Relaxed structures: Zn0.125Mg0.875Se0.75Te0.25/Zn0.125Mg0.875Te on CdSe0.75Te0.25(001)

Each layer is strained to the substrate's lattice, and an alloy is one quasirandom cell.

Bulk Zn0.125Mg0.875Se0.75Te0.25, strained in its (001) plane (14 Mg, 12 Se, 4 Te and 2 Zn atoms), relaxed in r2SCAN+rVV10:
32
Lattice="8.795 0 0 0 8.795 0 0 0 11.4717" pbc="T T T"
Mg 0.003 4.37 0.739
Mg 8.793 0.03 0.769
Zn 4.404 0.021 0.905
Mg 4.375 4.381 0.967
Se 6.58 0.028 2.14
Se 2.229 0.09 2.185
Se 2.132 4.305 2.25
Se 6.652 4.369 2.199
Mg 2.113 6.611 3.492
Mg 6.7 6.624 3.461
Zn 2.191 2.177 3.584
Mg 6.587 2.17 3.564
Se 0.046 2.169 4.893
Se 4.339 2.166 4.928
Se 8.788 6.63 4.947
Te 4.421 6.612 4.997
Mg 8.718 4.384 6.248
Mg 0 0.024 6.339
Mg 4.501 4.26 6.432
Mg 4.381 0.118 6.531
Se 2.126 0.009 7.835
Se 6.657 0.03 7.828
Se 6.669 4.379 7.848
Te 2.15 4.384 7.882
Mg 6.707 6.619 9.243
Mg 6.734 2.195 9.263
Mg 2.072 2.063 9.365
Mg 2.076 6.727 9.356
Te 4.425 2.135 10.823
Se 8.771 2.18 10.825
Se 8.767 6.616 10.848
Te 4.41 6.665 10.86

Bulk Zn0.125Mg0.875Te, strained in its (001) plane (14 Mg, 16 Te and 2 Zn atoms), relaxed in r2SCAN+rVV10:
32
Lattice="8.795 0 0 0 8.795 0 0 0 13.2876" pbc="T T T"
Mg 4.422 0.005 0.847
Zn 8.779 0.004 0.86
Mg 4.424 4.394 0.852
Mg 8.793 4.372 0.869
Te 2.132 8.792 2.412
Te 6.669 0.07 2.489
Te 2.215 4.398 2.502
Te 6.601 4.33 2.57
Mg 2.196 2.173 4.13
Zn 6.619 2.179 4.117
Mg 2.194 6.622 4.132
Mg 6.597 6.621 4.135
Te 4.482 2.185 5.712
Te 8.726 2.201 5.731
Te 4.393 6.602 5.806
Te 8.794 6.612 5.805
Mg 8.766 4.395 7.437
Mg 4.4 0.026 7.454
Mg 8.787 0.028 7.453
Mg 4.397 4.371 7.453
Te 2.193 0.008 9.126
Te 6.597 0.001 9.137
Te 2.173 4.389 9.126
Te 6.596 4.395 9.147
Mg 2.173 2.196 10.817
Mg 6.62 2.194 10.819
Mg 2.169 6.6 10.818
Mg 6.619 6.601 10.818
Te 8.793 2.119 12.542
Te 4.397 2.202 12.457
Te 4.402 6.593 12.466
Te 8.783 6.658 12.564

A superlattice of the two layers (40 Mg, 19 Se, 29 Te and 8 Zn atoms), relaxed in r2SCAN:
96
Lattice="8.795 0 0 0 8.795 0 0 0 37.139" pbc="T T T"
Mg 0.02 0.08 0.792
Zn 4.399 0.052 0.757
Mg 0.007 4.314 0.805
Mg 4.404 4.345 0.815
Se 6.544 0.044 2.085
Se 2.276 0.116 2.149
Se 2.201 4.285 2.213
Se 6.61 4.352 2.186
Mg 6.677 6.632 3.429
Mg 2.136 6.612 3.455
Zn 2.227 2.18 3.59
Mg 6.57 2.157 3.569
Se 0.051 2.161 4.884
Se 8.791 6.633 4.903
Se 4.352 2.169 4.971
Te 4.419 6.622 5.003
Mg 8.713 4.39 6.246
Mg 0.012 0.01 6.358
Mg 4.5 4.277 6.458
Mg 4.387 0.116 6.56
Se 2.13 0.014 7.876
Se 6.665 0.022 7.855
Te 2.139 4.392 7.901
Se 6.673 4.379 7.868
Mg 6.728 2.19 9.294
Mg 6.705 6.611 9.286
Mg 2.071 2.079 9.412
Mg 2.079 6.724 9.404
Te 4.426 2.151 10.893
Se 8.764 2.183 10.865
Se 8.764 6.618 10.886
Te 4.413 6.652 10.925
Mg 8.777 0.03 12.291
Mg 0.009 4.373 12.26
Zn 4.407 0.019 12.447
Mg 4.385 4.384 12.551
Se 6.588 0.02 13.706
Se 2.206 0.078 13.713
Se 2.104 4.325 13.812
Se 6.687 4.379 13.766
Zn 2.145 2.158 15.126
Mg 6.628 2.171 15.136
Mg 2.066 6.635 15.083
Mg 6.735 6.624 15.066
Se 4.324 2.2 16.415
Se 0.06 2.113 16.534
Te 4.41 6.588 16.542
Se 8.787 6.69 16.624
Mg 0.007 4.372 17.899
Zn 8.794 0.044 17.985
Mg 4.386 0.152 17.979
Mg 4.385 4.238 18
Te 2.123 0.019 19.567
Te 6.663 0.095 19.599
Te 6.622 4.298 19.646
Te 2.168 4.378 19.621
Mg 2.186 6.606 21.248
Mg 6.602 6.601 21.218
Mg 2.172 2.187 21.286
Zn 6.642 2.188 21.257
Te 4.483 2.188 22.85
Te 8.723 2.197 22.91
Te 4.402 6.594 22.917
Te 8.783 6.596 22.931
Mg 4.414 0.011 24.589
Mg 8.778 0.002 24.607
Mg 4.413 4.375 24.597
Mg 8.777 4.394 24.61
Te 2.2 0.004 26.279
Te 2.191 4.391 26.297
Te 6.6 4.396 26.322
Te 6.594 8.793 26.305
Mg 2.173 2.186 27.996
Mg 6.617 2.186 28.002
Mg 2.171 6.607 27.998
Mg 6.614 6.606 28.003
Te 4.396 2.206 29.648
Te 8.791 2.138 29.742
Te 4.399 6.589 29.657
Te 8.78 6.66 29.753
Mg 4.418 0.005 31.32
Mg 4.422 4.392 31.345
Zn 8.772 0.01 31.351
Mg 8.771 4.39 31.383
Te 2.137 8.777 32.9
Te 6.657 0.043 32.991
Te 2.217 4.419 33.005
Te 6.578 4.342 33.101
Mg 2.217 2.168 34.597
Zn 6.593 2.157 34.625
Mg 2.199 6.631 34.666
Mg 6.604 6.624 34.707
Te 4.467 2.132 36.241
Te 8.742 2.197 36.171
Te 0.025 6.593 36.37
Te 4.383 6.66 36.391
